Relaxed surfaces of NbC2Ti2O3LiMg (R3m)

Miller indices refer to the conventional cell with roughly a = 3.0 Å, c = 36.7 Å. A slab's termination, or an adsorbate's site, needn't be the most stable one. Unless it was free, the lattice is the bulk crystal's, which may come from another functional.

A (0001) slab (2 C, 1 Li, 1 Mg, 1 Nb, 3 O and 2 Ti atoms), relaxed in r2SCAN with the first 4 atoms held:
10
Lattice="3.0502 0 0 -1.5251 2.6415 0 0 0 25.6716" pbc="T T F"
O 0 0 10.948
Ti 0 1.761 12.184
C 1.525 0.881 13.306
Nb 0 0 14.658
Li 0 0 7.648
O 0 1.761 8.536
Mg 1.525 0.881 9.611
C 0 1.761 16.004
Ti 1.525 0.881 17.294
O 0 0 18.184

A (0001) slab (4 C, 2 Li, 2 Mg, 2 Nb, 6 O and 4 Ti atoms), relaxed in r2SCAN with the first 8 atoms held:
20
Lattice="3.0502 0 0 0 5.2831 0 0 0 27.2098" pbc="T T F"
Ti 0 1.761 12.184
Ti 1.525 4.403 12.184
C 1.525 0.881 13.306
C 0 3.522 13.306
Nb 0 0 14.658
Nb 1.525 2.642 14.658
C 0 1.761 16.016
C 1.525 4.403 16.016
Li 0 0.241 7.581
O 1.525 4.565 8.404
O 0 1.703 8.638
Mg 0 3.523 9.029
Mg 1.525 0.943 9.518
O 0 0.015 11.008
O 1.525 2.62 11.036
Ti 1.525 0.855 17.142
Ti 0 3.56 17.193
O 0 0.055 18.273
O 1.525 2.56 18.38
Li 0 1.729 19.204

A (1 0 -1 10) slab (10 C, 5 Li, 5 Mg, 5 Nb, 15 O and 10 Ti atoms), relaxed in r2SCAN with the first 10 atoms held:
50
Lattice="3.0502 0 0 0 15.2325 0 0 0 23.6522" pbc="T T F"
C 1.525 7.658 11.744
Li 0 12.289 11.701
O 1.525 1.487 11.8
Ti 0 3.004 11.804
Nb 0 6.041 11.811
Ti 0 9.133 11.779
O 1.525 13.726 11.762
C 1.525 4.429 11.874
O 1.525 10.525 11.872
Mg 0 14.982 11.951
C 1.525 4.55 7.359
C 1.525 1.347 7.476
Li 0 9.499 7.541
O 1.525 10.748 7.545
Nb 0 2.943 7.576
Ti 0 6.024 7.587
O 1.525 7.418 7.608
O 1.525 13.766 7.64
Mg 0 11.984 7.692
Ti 0 15.17 7.72
C 0 6.105 9.592
Ti 1.525 7.611 9.615
Li 1.525 10.793 9.562
Ti 1.525 1.509 9.686
C 0 2.908 9.687
Nb 1.525 4.473 9.665
O 0 8.987 9.719
O 0 12.2 9.679
O 0 15.217 9.668
Mg 1.525 13.421 9.814
O 0 0.019 13.915
O 0 3.009 13.94
Ti 1.525 4.549 13.942
Ti 1.525 10.597 13.904
Li 1.525 13.829 13.862
C 0 5.967 14.037
Nb 1.525 7.579 13.96
C 0 9.173 13.951
O 0 12.047 14.003
Mg 1.525 1.28 14.069
Ti 0 12.205 15.881
Li 0 0.042 15.957
O 1.525 1.588 16.043
Mg 0 2.825 16.078
O 1.525 4.498 16.084
Ti 0 6.073 16.05
Nb 0 9.13 16.057
C 1.525 10.697 16.098
O 1.525 13.445 16.056
C 1.525 7.51 16.279

A (0001) slab (6 C, 3 Li, 3 Mg, 3 Nb, 9 O and 6 Ti atoms), relaxed in r2SCAN with the first 12 atoms held:
30
Lattice="5.2831 0 0 2.6415 4.5753 0 0 0 27.2098" pbc="T T F"
Ti 1.761 0 12.184
Ti 4.403 1.525 12.184
Ti 1.761 3.05 12.184
C 3.522 0 13.306
C 0.881 1.525 13.306
C 3.522 3.05 13.306
Nb 0 0 14.658
Nb 2.642 1.525 14.658
Nb 5.283 3.05 14.658
C 1.761 0 16.016
C 4.403 1.525 16.016
C 1.761 3.05 16.016
Li 0 0 7.69
Li 2.642 1.525 7.69
O 1.71 0.089 8.532
O 4.351 1.436 8.534
O 1.863 3.05 8.532
Mg 6.12 1.601 9.446
Mg 3.61 3.051 9.446
Mg 6.119 4.499 9.445
O 5.283 3.051 10.88
O 2.64 1.525 10.968
O 2.642 4.573 10.968
Ti 0.909 1.526 17.206
Ti 3.508 3.075 17.206
Ti 6.15 4.551 17.206
O 5.243 0.069 18.276
O 2.721 1.525 18.276
O 5.243 2.981 18.278
Li 4.403 1.525 19.272
